Relaxed structures: ZnBi2F12

Sheets with different numbers of (001) layers were taken from layered ZnBi2F12, stacked as in the bulk. Indices refer to the conventional cell of the ordered crystal (P-1). Each sheet stands free in vacuum, and its atoms and in-plane lattice relaxed.

ZnBi2F12 (P-1), relaxed in rVV10:
{"group": "P-1", "cell": {"a": 5.081, "b": 5.546, "c": 8.774, "alpha": 74.2, "beta": 89.68, "gamma": 63.34}, "sites": [["Bi", "2i", 0.2631, 0.518, 0.7269], ["F", "2i", 0.0114, 0.2565, 0.1263], ["F", "2i", 0.0536, 0.2451, 0.4627], ["F", "2i", 0.0566, 0.2581, 0.7996], ["F", "2i", 0.4452, 0.7515, 0.3796], ["F", "2i", 0.4497, 0.7521, 0.0564], ["F", "2i", 0.4647, 0.762, 0.7117], ["Zn", "1a", 0, 0, 0]]}

ZnBi2F12 (P-1), relaxed in r2SCAN+D3(BJ)+SOC:
{"group": "P-1", "cell": {"a": 5.034, "b": 5.48, "c": 8.679, "alpha": 74.2, "beta": 89.61, "gamma": 63.29}, "sites": [["Bi", "2i", 0.2652, 0.5162, 0.7284], ["F", "2i", 0.0023, 0.2586, 0.1262], ["F", "2i", 0.048, 0.2503, 0.4585], ["F", "2i", 0.0634, 0.2583, 0.8036], ["F", "2i", 0.4463, 0.7521, 0.0594], ["F", "2i", 0.4478, 0.7493, 0.3779], ["F", "2i", 0.4646, 0.7573, 0.7128], ["Zn", "1a", 0, 0, 0]]}

A sheet of ZnBi2F12 (P-1), 1 layer, relaxed in r2SCAN+D3(BJ):
15
Lattice="5.0163 -0.0212 0 -2.4768 4.8952 0 0 0 20.7406" pbc="T T F"
F -0.878 2.444 6.54
F 0.893 4.629 7.219
F 1.679 1.91 7.925
Bi 0.098 3.071 8.116
F -1.546 4.143 8.739
F -0.677 1.588 9.323
F 0.909 3.805 9.879
Zn 0 0 10.37
F 1.63 1.069 10.862
F 3.217 3.286 11.418
F 4.086 0.731 12.001
Bi 2.441 1.803 12.625
F 0.86 2.964 12.816
F 1.647 0.245 13.521
F 3.418 2.43 14.201

A sheet of ZnBi2F12 (P-1), 1 layer, relaxed in rVV10:
15
Lattice="5.0647 -0.0213 0 -2.5006 4.9532 0 0 0 20.7406" pbc="T T F"
F -0.892 2.453 6.465
F 0.905 4.697 7.163
F 1.709 1.915 7.885
Bi 0.096 3.104 8.077
F -1.594 4.206 8.685
F -0.722 1.599 9.313
F 0.902 3.846 9.897
Zn 0 0 10.37
F 1.662 1.086 10.844
F 3.286 3.333 11.428
F 4.158 0.726 12.056
Bi 2.468 1.828 12.663
F 0.856 3.017 12.856
F 1.659 0.235 13.578
F 3.456 2.479 14.276

A sheet of ZnBi2F12 (P-1), 1 layer, relaxed in r2SCAN+D3(BJ)+SOC:
15
Lattice="5.0151 -0.0209 0 -2.4759 4.8936 0 0 0 20.7406" pbc="T T F"
F -0.879 2.443 6.541
F 0.892 4.627 7.22
F 1.678 1.909 7.925
Bi 0.099 3.07 8.116
F -1.547 4.141 8.738
F -0.679 1.587 9.323
F 0.909 3.804 9.88
Zn 0 0 10.37
F 1.631 1.068 10.861
F 3.218 3.286 11.418
F 4.086 0.731 12.002
Bi 2.441 1.803 12.625
F 0.862 2.964 12.816
F 1.648 0.245 13.521
F 3.418 2.429 14.199

A sheet of ZnBi2F12 (P-1), 2 layers, relaxed in r2SCAN+D3(BJ):
30
Lattice="5.0236 -0.0089 0 -2.4686 4.8927 0 0 0 29.1045" pbc="T T F"
F -0.872 2.441 6.564
F 0.897 4.631 7.236
F 1.687 1.914 7.949
Bi 0.105 3.074 8.137
F -1.541 4.142 8.761
F -0.671 1.591 9.346
F 0.92 3.813 9.896
Zn 5.017 -0.009 10.393
F 1.632 1.055 10.888
F 3.214 3.292 11.441
F 4.077 0.741 12.022
Bi 2.434 1.81 12.647
F 0.836 2.951 12.779
F 1.644 0.236 13.53
F 3.444 2.462 14.199
F 1.719 4.693 14.906
F 0.964 2.035 15.574
F -0.697 4.213 16.326
Bi 0.174 0.461 16.458
F 3.555 1.521 17.083
F 1.949 3.863 17.663
F 0.976 1.216 18.217
Zn 2.615 2.271 18.712
F -0.78 3.35 19.209
F 3.279 0.68 19.759
F 1.681 3.022 20.343
Bi 0.034 4.09 20.967
F 0.921 0.357 21.156
F -0.757 2.533 21.869
F 1.011 4.723 22.541

A sheet of ZnBi2F12 (P-1), 2 layers, relaxed in rVV10:
30
Lattice="5.0731 -0.01 0 -2.4939 4.9548 0 0 0 29.1045" pbc="T T F"
F -0.883 2.454 6.463
F 0.912 4.703 7.154
F 1.719 1.923 7.882
Bi 0.105 3.111 8.072
F -1.587 4.211 8.678
F -0.716 1.607 9.308
F 0.915 3.858 9.887
Zn 5.071 -0.007 10.361
F 1.669 1.08 10.832
F 3.288 3.347 11.421
F 4.154 0.741 12.04
Bi 2.464 1.84 12.649
F 0.834 3.009 12.779
F 1.656 0.223 13.539
F 3.492 2.508 14.238
F 1.721 4.736 14.867
F 0.977 2.076 15.565
F -0.694 4.245 16.326
Bi 0.169 0.459 16.456
F 3.553 1.548 17.064
F 1.924 3.897 17.684
F 0.964 1.219 18.273
Zn 2.636 2.296 18.744
F -0.775 3.396 19.218
F 3.349 0.692 19.797
F 1.726 3.043 20.427
Bi 0.034 4.143 21.033
F 0.915 0.377 21.222
F -0.773 2.551 21.95
F 1.023 4.8 22.642

A sheet of ZnBi2F12 (P-1), 2 layers, relaxed in r2SCAN+D3(BJ)+SOC:
30
Lattice="5.0236 -0.009 0 -2.4686 4.8925 0 0 0 29.1045" pbc="T T F"
F -0.873 2.441 6.577
F 0.895 4.63 7.247
F 1.685 1.913 7.959
Bi 0.106 3.074 8.147
F -1.542 4.142 8.77
F -0.673 1.592 9.356
F 0.919 3.813 9.907
Zn 5.017 -0.009 10.401
F 1.634 1.056 10.892
F 3.216 3.293 11.448
F 4.078 0.741 12.03
Bi 2.434 1.811 12.653
F 0.838 2.951 12.784
F 1.646 0.235 13.533
F 3.444 2.462 14.202
F 1.719 4.692 14.902
F 0.962 2.035 15.571
F -0.698 4.213 16.321
Bi 0.174 0.46 16.452
F 3.553 1.52 17.074
F 1.947 3.862 17.656
F 0.974 1.215 18.213
Zn 2.614 2.271 18.703
F -0.78 3.35 19.198
F 3.281 0.679 19.748
F 1.681 3.022 20.334
Bi 0.034 4.09 20.957
F 0.923 0.358 21.146
F -0.756 2.533 21.857
F 1.012 4.723 22.528
